Relaxed surfaces of ZnSnP2 (I-42d)

Miller indices refer to the conventional cell with roughly a = 5.6 Å, c = 11.3 Å. A slab's termination, or an adsorbate's site, needn't be the most stable one. Unless it was free, the lattice is the bulk crystal's, which may come from another functional.

A (001) slab (24 P, 12 Sn and 12 Zn atoms), relaxed in r2SCAN+rVV10:
48
Lattice="5.6297 0 0 0 11.2594 0 0 0 31.212" pbc="T T F"
P 3.551 1.977 7.126
P 2.033 3.617 7.11
Sn 5.612 2.803 8.463
Sn 0.656 9.126 8.55
Zn 3.105 0.434 8.81
Zn 2.515 5.148 8.796
P 1.467 7.018 9.794
P 4.148 9.845 9.846
P 1.369 1.368 10.04
P 4.214 4.213 10.048
Zn 2.809 8.416 11.247
Zn 2.775 2.811 11.353
Sn 0.005 5.719 11.393
Sn 5.536 11.224 11.461
P 4.137 1.531 12.819
P 1.391 4.126 12.775
P 4.181 7.22 12.776
P 1.402 9.677 12.757
Zn 5.595 2.824 14.17
Sn 2.799 5.646 14.186
Zn 5.613 8.454 14.2
Sn 2.755 11.237 14.219
P 1.212 1.407 15.606
P 4.325 4.228 15.596
P 1.254 7.037 15.606
P 4.325 9.846 15.616
Sn 2.755 2.837 16.993
Zn 5.613 5.62 17.012
Sn 2.799 8.429 17.026
Zn 5.595 11.25 17.042
P 4.137 1.284 18.393
P 4.181 6.855 18.436
P 1.391 9.948 18.437
P 1.402 4.397 18.455
Sn 5.536 2.85 19.751
Sn 0.005 8.355 19.819
Zn 2.775 0.004 19.859
Zn 2.809 5.658 19.965
P 1.369 1.447 21.172
P 4.214 9.861 21.164
P 4.148 4.229 21.366
P 1.467 7.056 21.418
Zn 3.105 2.381 22.402
Zn 2.515 8.926 22.416
Sn 5.612 0.012 22.749
Sn 0.656 4.948 22.662
P 3.551 0.838 24.086
P 2.033 10.457 24.102

A (001) slab (12 P, 6 Sn and 6 Zn atoms), relaxed in r2SCAN+rVV10 with the first 12 atoms held:
24
Lattice="5.6297 0 0 0 5.6297 0 0 0 29.801" pbc="T T F"
Sn 2.815 0 11.373
Zn 0 2.815 11.373
P 4.222 1.533 12.784
P 1.407 4.097 12.784
Sn 0 0 14.195
Zn 2.815 2.815 14.195
P 1.533 1.407 15.606
P 4.097 4.222 15.606
Zn 2.815 0 17.017
Sn 0 2.815 17.017
P 4.222 1.282 18.428
P 1.407 4.348 18.428
P 3.642 0.67 7.292
P 1.987 4.958 7.289
Sn 2.814 2.815 8.502
Zn 0 5.629 8.559
P 1.229 1.469 9.973
P 4.4 4.16 9.973
Sn 2.779 2.823 19.845
Zn 0.016 5.594 19.837
P 1.465 1.229 21.278
P 4.276 4.272 21.287
Zn 5.281 2.367 22.017
Sn 3.37 0.481 22.85

A (110) slab (12 P, 6 Sn and 6 Zn atoms), relaxed in r2SCAN+rVV10:
24
Lattice="6.9066 0 0 -2.3177 6.5061 0 0 0 24.4098" pbc="T T F"
P 3.431 2.57 6.968
P -1.237 5.661 7.062
Sn 3.249 0.251 7.624
Zn 5.475 3.382 7.687
Zn 2.41 3.147 9.068
P 0.124 2.471 9.163
Sn -2.281 6.464 9.202
P 2.3 5.52 9.295
P 3.476 2.324 11.064
Zn 1.192 6.454 11.221
Sn -1.075 3.204 11.26
P -1.062 5.723 11.299
Sn 2.378 3.204 13.15
P 2.392 5.723 13.111
Zn -2.262 6.454 13.189
P 0.023 2.324 13.345
P -1.153 5.52 15.115
P 3.578 2.471 15.247
Sn 1.173 6.464 15.208
Zn -1.043 3.147 15.342
Zn 2.022 3.382 16.723
Sn 6.703 0.251 16.785
P 2.217 5.661 17.348
P -0.023 2.57 17.442

A (100) slab (16 P, 8 Sn and 8 Zn atoms), relaxed in r2SCAN+rVV10:
32
Lattice="5.6297 0 0 0 11.288 0 0 0 25.7909" pbc="T T F"
P 2.24 1.891 7.212
P 3.753 3.525 7.254
Sn 3.268 11.168 8.632
Sn 0.133 2.673 8.676
Zn 3.145 5.118 8.853
Zn 5.09 9.123 9.069
P 4.142 7.073 9.814
P 1.36 10.064 10.007
P 1.439 4.262 10.138
P 4.338 1.398 10.333
Sn 2.709 8.492 11.435
Zn 2.862 2.846 11.454
Sn 5.555 5.711 11.476
Zn 0.085 0.016 11.575
P 1.485 1.457 12.801
P 4.1 4.226 12.926
P 4.344 9.87 12.865
P 1.329 7.101 12.99
Zn 2.729 5.66 14.215
Sn 2.889 0.067 14.315
Zn 5.582 8.49 14.337
Sn 0.106 2.848 14.356
P 4.106 7.042 15.458
P 1.376 9.906 15.653
P 1.455 4.42 15.784
P 4.303 1.429 15.977
Zn 3.354 3.479 16.722
Zn 5.299 10.762 16.938
Sn 2.682 8.317 17.115
Sn 5.176 5.524 17.159
P 4.692 9.169 18.537
P 0.575 7.535 18.579

A (211) slab (20 P, 10 Sn and 10 Zn atoms), relaxed in r2SCAN+rVV10 with the first 15 atoms held:
40
Lattice="6.9066 0 0 0.0233 10.5398 0 0 0 26.3691" pbc="T T F"
P 2.363 2.161 11.188
Sn 3.477 8.285 11.44
P 1.125 9.071 11.857
Sn 2.318 4.521 12.055
P 6.873 5.375 12.307
Zn 1.159 0.757 12.669
P 5.816 1.476 12.866
Zn 0.023 7.533 13.283
P 4.681 8.185 13.645
Sn 5.771 3.769 13.898
P 3.42 4.556 14.315
Sn 4.612 0.005 14.512
P 2.261 0.859 14.764
Zn 3.477 6.781 15.126
P 1.228 7.5 15.324
Sn 4.847 3.961 7.13
P 2.295 3.855 7.279
P 1.035 0.024 7.776
P 6.759 6.679 8.433
Zn 3.099 10.102 8.493
Zn 1.919 5.714 8.651
Sn 1.187 2.328 8.922
P 5.718 3.039 9.362
Sn 0.125 8.893 9.489
P 4.738 9.911 9.988
Zn 5.849 5.311 10.135
P 3.533 5.999 10.391
Zn 4.613 1.608 10.823
Zn 2.394 2.993 15.824
P 0.105 3.652 16.165
Sn 1.18 9.74 16.434
P 5.651 0.089 16.85
Sn 0.172 6.042 16.986
Zn 5.348 2.43 17.238
P 4.762 6.89 17.177
Zn 4.24 9.044 17.805
P 3.27 2.876 18.112
Sn 3.281 5.295 18.288
P 2.109 9.008 18.742
P 1.471 6.906 19.089

A (101) slab (24 P, 12 Sn and 12 Zn atoms), relaxed in r2SCAN+rVV10 with the first 22 atoms held:
48
Lattice="6.9066 0 0 -2.3177 10.2819 0 0 0 29.3937" pbc="T T F"
Zn 4.612 1.024 11.548
Zn 0 6.165 11.548
P 3.408 2.965 12.178
P -1.204 8.106 12.178
Zn 1.159 2.565 12.808
Zn 3.453 7.706 12.808
P 0.057 4.598 13.325
P 2.352 9.739 13.325
Sn 4.612 4.107 14.067
Sn 0 9.247 14.067
P 1.216 1.136 14.697
P 3.51 6.277 14.697
Sn 5.771 0.507 15.327
Sn 1.159 5.648 15.327
P 4.567 2.586 16.069
P -0.045 7.726 16.069
Zn 2.318 2.048 16.586
Zn 4.612 7.189 16.586
P 1.113 3.989 17.216
P 3.408 9.13 17.216
Zn 5.771 3.589 17.846
Zn 1.159 8.73 17.846
P 1.493 6.085 7.35
P 4.867 8.668 8.094
Zn -0.663 6.734 8.233
Zn 3.802 2.141 8.33
P 1.961 4.039 8.292
Sn -0.449 2.94 8.897
Sn 2.521 8.002 8.877
P 3.591 0.045 9.515
P 5.676 5.147 9.811
Sn -1.138 9.728 10.202
Sn 3.283 4.73 10.412
P 0.002 1.543 10.987
P 2.193 6.836 11.09
P 4.62 5.625 18.305
P 2.491 0.533 18.378
Sn -2.12 10.181 19.082
Sn 2.338 5.049 19.152
P 5.856 2.013 19.583
P 1.009 7.169 19.79
Sn -1.458 6.619 20.439
Sn 3.65 1.142 20.594
Zn 2.327 8.688 20.913
P 4.602 8.876 21.233
Zn 6.101 3.445 21.296
P 2.831 3.684 21.292
P 4.544 4.834 22.192

A (102) slab (24 P, 12 Sn and 12 Zn atoms), relaxed in r2SCAN+rVV10:
48
Lattice="5.6297 0 0 0 15.9434 0 0 0 24.4227" pbc="T T F"
P 1.366 4.033 7.041
P 1.415 7.959 6.966
P 1.283 11.846 6.976
P 1.282 15.913 7.034
Zn 2.516 6.04 7.631
Zn 2.488 9.926 7.597
Sn 2.498 13.807 7.639
Sn 2.554 1.974 7.709
Sn 0.13 7.99 9.068
P 4.307 10.063 9.089
Zn 0.138 11.933 9.096
Sn 0.067 4.039 9.217
P 4.431 13.924 9.225
Zn 0.081 15.909 9.161
P 4.183 6.017 9.25
P 4.361 1.894 9.381
P 1.507 0.073 11.084
P 1.613 3.996 11.216
Sn 2.917 9.942 11.195
P 1.369 11.949 11.166
Zn 2.886 2.002 11.288
Zn 2.899 6.007 11.254
P 1.457 7.894 11.253
Sn 2.914 13.931 11.263
Zn 0.071 11.963 13.135
Sn 0.1 0.034 13.16
Sn 0.102 4.024 13.228
P 4.272 6.072 13.17
Zn 0.084 7.958 13.169
P 4.428 9.969 13.207
P 4.184 2.016 13.257
P 4.321 13.892 13.338
P 1.546 12.072 15.041
P 1.616 0.042 15.198
P 1.368 7.949 15.172
Sn 2.882 9.926 15.206
Zn 2.952 2.033 15.327
P 1.492 3.903 15.334
Zn 2.896 14 15.262
Sn 2.945 5.976 15.354
Sn 5.368 11.992 16.714
Sn 5.313 0.158 16.784
Zn 5.303 4.039 16.825
Zn 5.331 7.926 16.792
P 4.098 2.119 17.447
P 4.181 9.932 17.382
P 4.097 13.996 17.388
P 4.23 6.007 17.457

A (103) slab (32 P, 16 Sn and 16 Zn atoms), relaxed in r2SCAN+rVV10 with the first 22 atoms held:
64
Lattice="5.6297 0 0 0 20.3141 0 0 0 26.7931" pbc="T T F"
Zn 2.815 7.841 11.441
Zn 0 17.998 11.441
P 1.533 9.795 11.832
P 4.348 19.952 11.832
Zn 0 1.592 12.223
Zn 2.815 11.749 12.223
P 4.222 3.442 12.684
P 1.407 13.599 12.684
Sn 0 5.5 13.006
Sn 2.815 15.657 13.006
P 4.097 7.454 13.397
P 1.282 17.611 13.397
Sn 0 9.409 13.788
Sn 2.815 19.566 13.788
P 1.407 1.31 14.109
P 4.222 11.467 14.109
Zn 2.815 3.16 14.57
Zn 0 13.317 14.57
P 1.533 5.114 14.961
P 4.348 15.271 14.961
Zn 2.815 7.068 15.352
Zn 0 17.225 15.352
P 2.086 5.966 7.501
P 4.033 0.305 7.702
P 1.388 10.517 7.737
Sn 4.92 18.18 8.041
Sn 2.569 8.332 8.105
P 3.783 4.777 8.304
P 1.307 14.434 8.429
Zn 5.538 1.591 8.708
Zn 2.461 12.423 8.683
Zn 0.05 6.113 9.008
Zn 2.513 16.14 9.387
P 1.39 18.245 9.48
P 4.454 8.075 9.663
Sn 0.029 10.238 9.852
Sn 2.785 20.309 9.877
P 1.374 2.049 10.344
P 4.127 12.161 10.283
Sn 2.912 4.108 10.589
Sn 0.079 14.104 10.564
P 1.345 6 11.001
P 4.239 16.135 10.972
P 1.424 8.931 15.821
P 4.16 19.066 15.792
Sn 0.097 0.644 16.204
Sn 2.893 10.962 16.229
P 4.189 2.702 16.449
P 1.312 12.905 16.51
Sn 5.599 4.757 16.917
Sn 2.844 14.828 16.941
P 1.639 16.991 17.13
P 4.205 6.821 17.313
Zn 5.328 8.926 17.406
Zn 2.865 18.953 17.786
Zn 2.723 3.161 18.085
Zn 5.276 12.643 18.11
P 4.122 10.632 18.364
P 0.969 20.289 18.489
Sn 5.383 16.734 18.688
Sn 2.105 6.886 18.752
P 1.218 4.447 19.091
P 4.202 14.549 19.057
P 4.9 19.1 19.292

A (112) slab (16 P, 8 Sn and 8 Zn atoms), relaxed in r2SCAN+rVV10 with the first 16 atoms held:
32
Lattice="6.9066 0 0 0 7.9616 0 0 0 24.9251" pbc="T T F"
P 4.669 3.892 10.393
P 1.216 6.06 10.393
P 4.567 0.089 10.538
P 1.113 1.901 10.538
Zn 2.318 0 11.279
Zn 5.771 1.99 11.279
Sn 2.318 3.981 11.279
Sn 5.771 5.971 11.279
P 5.828 2.079 13.646
P 2.375 7.873 13.646
P 2.272 4.07 13.791
P 5.726 5.882 13.791
Sn 0.023 0 14.532
Sn 3.477 1.99 14.532
Zn 0.023 3.981 14.532
Zn 3.477 5.971 14.532
P 3.506 2.039 6.98
P 0.053 7.913 6.98
P 6.872 4.086 7.613
P 3.419 5.866 7.613
Sn 4.664 0.048 7.978
Sn 1.211 1.943 7.978
Zn 4.594 3.874 7.96
Zn 1.14 6.078 7.96
P 0.015 4.03 16.908
P 3.468 5.923 16.908
P 6.901 0.039 17.055
P 3.448 1.951 17.055
Zn 1.131 2.057 17.236
Zn 4.585 7.895 17.236
Sn 4.665 3.988 18.113
Sn 1.211 5.964 18.113

A (116) slab (24 P, 12 Sn and 12 Zn atoms), relaxed in r2SCAN+rVV10 with the first 16 atoms held:
48
Lattice="7.9616 0 0 0 13.2089 0 0 0 23.2479" pbc="T T F"
Zn 0 4.823 10.542
Sn 3.981 4.823 10.542
Zn 1.99 11.428 10.542
Sn 5.971 11.428 10.542
P 5.882 0.702 10.929
P 4.07 7.306 10.929
P 2.079 0.541 11.005
P 7.873 7.145 11.005
Sn 0 1.224 12.243
Zn 3.981 1.224 12.243
Sn 1.99 7.829 12.243
Zn 5.971 7.829 12.243
P 0.089 3.707 12.63
P 1.901 10.311 12.63
P 3.892 3.546 12.706
P 6.06 10.151 12.706
P 7.898 1.424 7.311
P 2.054 8.028 7.311
P 4.043 1.414 7.394
Sn 5.088 5.697 7.374
P 5.909 8.018 7.394
Sn 4.864 12.301 7.374
Zn 2.313 5.853 7.742
Zn 7.639 12.458 7.742
Sn 1.96 1.705 8.717
Zn 6.021 1.859 8.736
Sn 0.03 8.309 8.717
Zn 3.931 8.463 8.736
P 1.891 4.211 9.281
P 6.062 4.205 9.261
P 0.099 10.815 9.281
P 3.89 10.809 9.261
Zn 1.927 4.059 13.982
Sn 6.029 4.193 14.019
Zn 0.063 10.664 13.982
Sn 3.923 10.798 14.019
P 4.071 0.169 14.45
P 2.084 6.397 14.39
P 5.881 6.774 14.45
P 7.868 13.001 14.39
Sn 1.864 1.015 15.303
Zn 6.103 1.024 15.255
Sn 0.127 7.62 15.303
Zn 3.849 7.629 15.255
P 6.796 3.036 16.201
P 1.045 3.184 16.164
P 3.156 9.64 16.201
P 0.945 9.788 16.164

A (213) slab (20 P, 10 Sn and 10 Zn atoms), relaxed in r2SCAN+rVV10 with the first 15 atoms held:
40
Lattice="6.9066 0 0 2.2944 12.3775 0 0 0 24.434" pbc="T T F"
Sn 4.612 6.827 10.494
P 6.861 10.948 10.849
Sn 8.065 8.747 11.017
P 1.113 0.319 11.325
Zn 4.612 10.668 11.54
P 4.669 2.278 11.708
Zn 5.771 0.211 12.063
P 1.216 4.37 12.278
Sn 2.318 2.131 12.586
P 4.567 6.252 12.941
Sn 5.771 4.051 13.109
P 8.02 8.001 13.417
Zn 2.318 5.972 13.632
P 4.669 9.96 13.8
Zn 5.771 7.892 14.155
P 5.684 10.034 6.816
P 2.301 11.83 7.395
Zn 6.436 8.342 7.993
P 3.498 1.501 8.069
Zn 3.732 10.132 8.082
Sn 6.889 11.636 8.365
Sn 1.168 1.093 8.887
P 3.512 5.183 9.032
P 6.853 3.261 9.139
Zn 4.545 3.107 9.424
P 7.006 6.928 9.65
Zn 1.397 4.879 9.883
P 3.511 9.086 10.186
P 8.066 11.961 14.395
Sn 2.324 9.726 14.751
P 2.341 1.509 15.075
Zn 6.93 1.394 15.231
Sn 5.792 11.538 15.492
P 5.774 3.402 15.554
Zn 3.46 3.456 15.772
P 2.294 5.452 15.971
P 5.932 7.467 16.528
Sn 2.945 7.767 16.99
Sn 6.945 5.097 17.143
P 7.352 8.863 17.083

A (213) slab (20 P, 10 Sn and 10 Zn atoms), relaxed in r2SCAN+rVV10 with the first 15 atoms held:
40
Lattice="6.9066 0 0 2.2944 12.3775 0 0 0 24.434" pbc="T T F"
Sn 4.612 6.827 10.494
P 6.861 10.948 10.849
Sn 8.065 8.747 11.017
P 1.113 0.319 11.325
Zn 4.612 10.668 11.54
P 4.669 2.278 11.708
Zn 5.771 0.211 12.063
P 1.216 4.37 12.278
Sn 2.318 2.131 12.586
P 4.567 6.252 12.941
Sn 5.771 4.051 13.109
P 8.02 8.001 13.417
Zn 2.318 5.972 13.632
P 4.669 9.96 13.8
Zn 5.771 7.892 14.155
P 5.704 10.035 6.807
P 2.32 11.824 7.393
Zn 6.448 8.345 7.991
P 3.514 1.495 8.051
Zn 3.75 10.125 8.076
Sn 6.906 11.635 8.362
Sn 1.191 1.087 8.883
P 6.864 3.245 9.146
P 3.511 5.157 9.056
Zn 4.561 3.089 9.422
P 7.002 6.929 9.649
Zn 1.388 4.886 9.889
P 3.51 9.08 10.175
P 8.031 11.981 14.401
Sn 2.304 9.764 14.719
P 2.346 1.498 15.06
Zn 6.938 1.394 15.226
P 5.804 3.412 15.556
Sn 5.763 11.533 15.559
Zn 3.497 3.41 15.76
P 2.329 5.395 15.96
P 6.075 7.486 16.511
Sn 3.048 7.69 16.904
P 7.538 8.848 17.104
Sn 6.989 5.08 17.176

A (111) slab (24 P, 12 Sn and 12 Zn atoms), relaxed in r2SCAN+rVV10 with the first 19 atoms held:
48
Lattice="7.9616 0 0 -3.9808 11.9693 0 0 0 25.1572" pbc="T T F"
Zn 0 6.647 10.509
Sn 3.981 6.647 10.509
P 4.07 2.022 10.894
P -0.089 1.963 11.062
Sn 1.99 3.323 11.447
Zn 5.971 3.323 11.447
P -2.079 10.668 11.833
P 2.079 10.609 12
Zn 0 0 12.386
Sn 3.981 0 12.386
P 0.089 7.345 12.771
P 3.892 7.286 12.939
Sn -1.99 8.646 13.324
Zn 1.99 8.646 13.324
P 5.882 4.022 13.71
P 2.079 3.962 13.878
Sn 0 5.323 14.263
Zn 3.981 5.323 14.263
P 0.089 0.698 14.648
P 3.89 3.194 7.003
P 0.071 3.236 7.056
P 1.941 11.883 7.95
Zn 2.029 4.102 8.017
Sn 5.897 4.105 7.97
Zn 4.11 1.335 8.523
P 2.163 0.024 8.574
Sn -0.019 1.225 8.596
P 4.039 8.574 8.915
P -0.106 8.621 9.334
Zn -2.057 9.891 9.525
Sn 2.006 9.934 9.522
P 1.894 5.347 9.98
P 6.064 5.292 10.159
P 3.837 0.669 14.81
Sn 5.964 1.978 15.188
Zn 1.932 2.048 15.303
P 1.973 9.246 15.652
Zn 0.042 10.488 15.671
P -1.98 9.319 15.795
Sn 3.905 10.753 16.304
P 3.874 6.055 16.57
Zn -2.052 7.113 16.585
P -0.063 5.959 16.7
Zn -0.025 3.751 17.446
Sn 3.843 3.743 17.458
Sn 1.89 7.454 17.543
P 1.841 2.392 17.684
P 5.975 2.45 17.654

A (101) slab (24 P, 12 Sn and 12 Zn atoms), relaxed in r2SCAN+rVV10 with the first 24 atoms held:
48
Lattice="6.9066 0 0 -2.3177 10.2819 0 0 0 30.0235" pbc="T T F"
Zn 4.612 1.024 11.548
Zn 0 6.165 11.548
P 3.408 2.965 12.178
P -1.204 8.106 12.178
Zn 1.159 2.565 12.808
Zn 3.453 7.706 12.808
P 0.057 4.598 13.325
P 2.352 9.739 13.325
Sn 4.612 4.107 14.067
Sn 0 9.247 14.067
P 1.216 1.136 14.697
P 3.51 6.277 14.697
Sn 5.771 0.507 15.327
Sn 1.159 5.648 15.327
P 4.567 2.586 16.069
P -0.045 7.726 16.069
Zn 2.318 2.048 16.586
Zn 4.612 7.189 16.586
P 1.113 3.989 17.216
P 3.408 9.13 17.216
Zn 5.771 3.589 17.846
Zn 1.159 8.73 17.846
P 2.375 0.481 18.363
P 4.669 5.622 18.363
P 1.372 6.475 7.433
P 2.101 4.491 7.989
Zn -0.79 6.913 8.232
P 4.764 8.787 8.16
Sn 2.457 8.188 9.073
Sn 0.277 3.334 9.363
P 3.64 0.145 9.509
P 5.655 5.214 9.725
Sn -0.977 9.712 10.194
Sn 3.301 4.674 10.335
P 0.015 1.484 10.995
P 2.23 6.753 11.125
Sn 2.342 5.052 19.113
Sn -2.255 10.279 19.105
P 5.738 2.116 19.705
P 1.122 7.224 19.722
Sn -1.263 6.721 20.458
Sn 3.542 1.045 20.551
Zn 2.411 8.665 20.941
P 2.258 3.326 21.063
Zn -0.106 3.466 21.267
P 4.66 8.935 21.253
Zn 3.96 4.371 22.067
P -0.968 5.248 22.498
